Relaxed surfaces of LaWO4I (Pc)

Miller indices refer to the conventional cell with roughly a = 10.3 Å, b = 6.0 Å, c = 8.1 Å, beta = 90.0°. A slab's termination, or an adsorbate's site, needn't be the most stable one. Unless it was free, the lattice is the bulk crystal's, which may come from another functional.

A (100) slab (4 I, 4 La, 16 O and 4 W atoms), relaxed in r2SCAN+U with the first 20 atoms held:
28
Lattice="6.0318 0 0 0 8.0407 0 0 0 26.6719" pbc="T T F"
O 4.421 0.144 11.115
O 4.444 3.801 11.124
O 1.611 4.164 11.115
O 1.587 7.821 11.124
O 0.317 2 11.833
O 5.715 6.021 11.833
W 0.018 0.232 11.933
W 6.014 4.252 11.933
O 3.035 1.965 13.001
O 2.997 5.985 13.001
O 0.04 3.981 13.672
O 5.992 8.001 13.672
W 3.043 2.243 14.74
W 2.989 6.263 14.74
O 3.336 4.012 14.837
O 2.696 8.032 14.837
O 1.407 2.155 15.546
O 4.625 6.175 15.546
O 4.605 1.794 15.562
O 1.427 5.815 15.562
I 3.366 3.996 8.054
I 2.647 8.008 8.058
La 2.768 2.006 10.571
La 3.261 6.024 10.576
La 5.785 4.021 16.104
La 0.239 8.038 16.098
I 5.74 1.992 18.619
I 0.254 6.019 18.624

A (100) slab (4 I, 4 La, 16 O and 4 W atoms), relaxed in r2SCAN+U with the first 20 atoms held:
28
Lattice="6.0318 0 0 0 8.0407 0 0 0 26.6719" pbc="T T F"
O 4.421 0.144 9.862
O 4.444 3.801 9.872
O 1.611 4.164 9.862
O 1.587 7.821 9.872
O 0.317 2 10.581
O 5.715 6.021 10.581
W 0.018 0.232 10.68
W 6.014 4.252 10.68
O 3.035 1.965 11.748
O 2.997 5.985 11.748
O 0.04 3.981 12.419
O 5.992 8.001 12.419
W 3.043 2.243 13.487
W 2.989 6.263 13.487
O 3.336 4.012 13.584
O 2.696 8.032 13.584
O 4.605 1.794 14.309
O 1.407 2.155 14.293
O 1.427 5.815 14.309
O 4.625 6.175 14.293
I 3.112 4.009 6.787
I 2.911 8.027 6.788
La 2.772 2.005 9.318
La 3.261 6.025 9.318
La 5.789 4.019 14.847
La 0.243 8.039 14.847
I 6.022 2.01 17.378
I 6.028 6.033 17.379

A (100) slab (4 I, 4 La, 16 O and 4 W atoms), relaxed in r2SCAN+U with the first 8 atoms held:
28
Lattice="6.0318 0 0 0 8.0407 0 0 0 26.6719" pbc="T T F"
I 3.112 4.009 6.79
I 2.911 8.027 6.791
La 2.772 2.005 9.321
La 3.261 6.025 9.321
O 4.421 0.144 9.865
O 4.444 3.801 9.875
O 1.611 4.164 9.865
O 1.587 7.821 9.875
O 0.319 2.011 10.463
O 5.713 6.031 10.463
W 0.019 0.238 10.665
W 6.013 4.259 10.665
O 3.037 1.984 11.788
O 2.993 6.005 11.788
O 0.039 4.009 12.404
O 5.994 8.029 12.404
W 3.046 2.251 13.526
W 2.986 6.271 13.526
O 3.406 4.015 13.716
O 2.626 8.035 13.716
O 1.417 2.212 14.323
O 4.616 6.233 14.321
O 4.563 1.729 14.362
O 1.47 5.75 14.364
La 0.262 0.006 14.869
La 5.77 4.026 14.87
I 0.015 2.021 17.396
I 6.01 6.041 17.396

A (100) slab (4 I, 4 La, 16 O and 4 W atoms), relaxed in r2SCAN+U with the first 8 atoms held:
28
Lattice="6.0318 0 0 0 8.0407 0 0 0 26.6719" pbc="T T F"
I 6.022 2.01 6.791
I 6.028 6.033 6.79
La 5.789 4.019 9.322
La 0.243 8.039 9.322
O 4.605 1.794 9.86
O 1.407 2.155 9.876
O 1.427 5.815 9.86
O 4.625 6.175 9.876
O 2.691 -0.001 10.472
O 3.341 4.02 10.472
W 3.044 2.245 10.666
W 2.988 6.266 10.666
O 5.931 0.01 11.785
O 0.1 4.031 11.785
O 3.044 1.984 12.403
O 2.989 6.005 12.403
W 0.017 0.26 13.522
W 6.015 4.281 13.522
O 0.397 2.02 13.716
O 5.636 6.041 13.716
O 4.461 3.74 14.256
O 1.572 7.761 14.254
O 4.46 0.217 14.411
O 1.573 4.238 14.41
La 2.752 2.029 14.867
La 3.279 6.05 14.867
I 3.415 4.004 17.374
I 2.613 8.024 17.374

A (100) slab with CO added as an adsorbate (1 C, 4 I, 4 La, 17 O and 4 W atoms), relaxed in r2SCAN+U with the first 8 atoms held:
30
Lattice="6.0318 0 0 0 8.0407 0 0 0 26.6719" pbc="T T F"
I 6.022 2.01 6.791
I 6.028 6.033 6.79
La 5.789 4.019 9.322
La 0.243 8.039 9.322
O 4.605 1.794 9.86
O 1.407 2.155 9.876
O 1.427 5.815 9.86
O 4.625 6.175 9.876
O 2.704 0.006 10.436
O 3.352 4.019 10.444
W 3.037 2.252 10.659
W 2.99 6.277 10.664
O 0.038 0.043 11.795
O 0.04 3.992 11.795
O 2.976 2.006 12.401
O 3.031 6.032 12.4
W 6.01 0.276 13.536
W 0.039 4.298 13.527
O 0.427 6.056 13.686
O 5.634 2.034 13.762
O 4.436 4.275 14.298
O 4.474 7.759 14.293
O 1.58 0.239 14.403
O 1.543 3.777 14.403
La 3.287 2.058 14.844
La 2.724 6.073 14.904
C 0.809 6.149 17.015
I 3.359 0.106 17.4
I 3.207 4.028 17.415
O 0.202 6.172 17.963

A (100) slab with CO added as an adsorbate (1 C, 4 I, 4 La, 17 O and 4 W atoms), relaxed in r2SCAN+U with the first 8 atoms held:
30
Lattice="6.0318 0 0 0 8.0407 0 0 0 26.6719" pbc="T T F"
I 3.112 4.009 6.79
I 2.911 8.027 6.791
La 2.772 2.005 9.321
La 3.261 6.025 9.321
O 4.421 0.144 9.865
O 4.444 3.801 9.875
O 1.611 4.164 9.865
O 1.587 7.821 9.875
O 0.336 2.008 10.447
O 5.716 6.035 10.438
W 0.017 0.242 10.66
W 6.011 4.266 10.664
O 3.052 1.951 11.789
O 3.024 6.048 11.789
O 0.033 4.022 12.401
O 5.98 8.033 12.402
W 3.049 2.268 13.519
W 2.987 6.28 13.532
O 3.437 4.025 13.662
O 2.612 8.036 13.757
O 1.417 2.241 14.294
O 1.469 5.724 14.329
O 4.551 1.747 14.399
O 4.599 6.242 14.379
La 0.264 0.015 14.843
La 5.735 4.035 14.9
C 3.777 4.04 16.965
I 0.199 1.978 17.409
I 0.224 6.094 17.412
O 3.139 4.039 17.893

A (100) slab with CO added as an adsorbate (1 C, 4 I, 4 La, 17 O and 4 W atoms), relaxed in r2SCAN+U with the first 8 atoms held:
30
Lattice="6.0318 0 0 0 8.0407 0 0 0 26.6719" pbc="T T F"
I 3.112 4.009 6.79
I 2.911 8.027 6.791
La 2.772 2.005 9.321
La 3.261 6.025 9.321
O 4.421 0.144 9.865
O 4.444 3.801 9.875
O 1.611 4.164 9.865
O 1.587 7.821 9.875
O 0.32 2.009 10.472
O 5.717 6.033 10.459
W 0.018 0.237 10.664
W 6.011 4.26 10.668
O 3.07 1.956 11.789
O 3.029 6.033 11.79
O 0.027 4.019 12.406
O 5.981 8.026 12.404
W 3.053 2.256 13.522
W 2.993 6.269 13.532
O 3.411 4.021 13.671
O 2.628 8.034 13.732
O 1.41 2.226 14.281
O 1.46 5.743 14.324
O 4.549 1.742 14.412
O 4.602 6.233 14.381
La 0.276 0.013 14.84
La 5.746 4.03 14.901
C 3.814 4.027 17.004
I 0.285 1.983 17.411
I 0.264 6.091 17.413
O 3.22 4.034 17.96

A (100) slab with H2O added as an adsorbate (2 H, 4 I, 4 La, 17 O and 4 W atoms), relaxed in r2SCAN+U with the first 8 atoms held:
31
Lattice="6.0318 0 0 0 8.0407 0 0 0 26.6719" pbc="T T F"
I 6.022 2.01 6.791
I 6.028 6.033 6.79
La 5.789 4.019 9.322
La 0.243 8.039 9.322
O 4.605 1.794 9.86
O 1.407 2.155 9.876
O 1.427 5.815 9.86
O 4.625 6.175 9.876
O 2.709 0.005 10.447
O 3.349 4.017 10.433
W 3.037 2.252 10.655
W 2.989 6.273 10.666
O 0.088 0.115 11.785
O 6.02 3.974 11.803
O 2.975 2.014 12.4
O 3.023 6.005 12.399
W 6.011 0.279 13.53
W 0.03 4.34 13.523
O 0.414 6.098 13.603
O 5.628 2.029 13.798
O 4.431 7.756 14.18
O 4.449 4.29 14.344
O 1.55 3.814 14.357
O 1.564 0.242 14.46
La 3.297 2.057 14.813
La 2.704 6.087 14.921
O 0.661 6.102 16.504
H 6.014 6.759 16.761
H 0.837 5.55 17.281
I 3.902 0.04 17.357
I 3.012 3.943 17.463

A (100) slab with H2O added as an adsorbate (2 H, 4 I, 4 La, 17 O and 4 W atoms), relaxed in r2SCAN+U with the first 8 atoms held:
31
Lattice="6.0318 0 0 0 8.0407 0 0 0 26.6719" pbc="T T F"
I 6.022 2.01 6.791
I 6.028 6.033 6.79
La 5.789 4.019 9.322
La 0.243 8.039 9.322
O 4.605 1.794 9.86
O 1.407 2.155 9.876
O 1.427 5.815 9.86
O 4.625 6.175 9.876
O 2.679 0.006 10.388
O 3.351 4.021 10.47
W 2.992 6.285 10.648
W 3.043 2.248 10.657
O 5.865 0.013 11.807
O 0.001 4.036 11.888
O 3.031 1.919 12.378
O 3.045 6.083 12.384
W 6.02 0.219 13.543
W 6.004 4.233 13.63
O 0.367 1.983 13.797
O 5.649 6.011 13.821
O 1.606 7.746 14.139
O 4.354 3.703 14.209
O 1.737 4.203 14.16
O 4.437 0.174 14.457
La 2.71 1.994 14.793
La 3.262 5.997 14.799
O 0.047 4.114 16.039
H 5.306 3.923 16.611
H 0.823 4.242 16.619
I 2.213 7.939 17.285
I 3.111 3.952 17.518

A (100) slab with H2O added as an adsorbate (2 H, 4 I, 4 La, 17 O and 4 W atoms), relaxed in r2SCAN+U with the first 8 atoms held:
31
Lattice="6.0318 0 0 0 8.0407 0 0 0 26.6719" pbc="T T F"
I 3.112 4.009 6.79
I 2.911 8.027 6.791
La 2.772 2.005 9.321
La 3.261 6.025 9.321
O 4.421 0.144 9.865
O 4.444 3.801 9.875
O 1.611 4.164 9.865
O 1.587 7.821 9.875
O 0.332 2.004 10.441
O 5.726 6.034 10.444
W 0.016 0.239 10.659
W 6.01 4.264 10.667
O 3.01 1.932 11.801
O 3.1 6.117 11.786
O 0.02 4.001 12.401
O 5.977 8.034 12.402
W 3.041 2.291 13.523
W 2.995 6.287 13.532
O 3.429 4.046 13.595
O 2.62 8.038 13.796
O 1.423 5.725 14.193
O 1.417 2.249 14.326
O 4.566 1.773 14.36
O 4.578 6.236 14.463
La 0.276 0.014 14.819
La 5.71 4.032 14.911
O 3.658 3.977 16.479
H 2.989 4.636 16.745
H 3.771 3.388 17.24
I 0.857 6.007 17.362
I 0.023 1.883 17.464

A (100) slab with H2O added as an adsorbate (2 H, 4 I, 4 La, 17 O and 4 W atoms), relaxed in r2SCAN+U with the first 8 atoms held:
31
Lattice="6.0318 0 0 0 8.0407 0 0 0 26.6719" pbc="T T F"
I 3.112 4.009 6.79
I 2.911 8.027 6.791
La 2.772 2.005 9.321
La 3.261 6.025 9.321
O 4.421 0.144 9.865
O 4.444 3.801 9.875
O 1.611 4.164 9.865
O 1.587 7.821 9.875
O 0.316 2.008 10.465
O 5.723 6.032 10.463
W 0.017 0.236 10.662
W 6.01 4.258 10.67
O 3.03 1.935 11.796
O 3.083 6.098 11.783
O 0.02 4.005 12.405
O 5.981 8.029 12.405
W 3.044 2.282 13.52
W 2.998 6.281 13.527
O 3.401 4.046 13.597
O 2.629 0 13.765
O 1.427 5.747 14.222
O 1.413 2.238 14.312
O 4.561 1.768 14.377
O 4.584 6.237 14.446
La 0.285 0.017 14.821
La 5.717 4.033 14.908
O 3.642 3.979 16.485
H 2.966 4.629 16.757
H 3.813 3.425 17.26
I 0.761 5.998 17.38
I 0.159 1.918 17.458
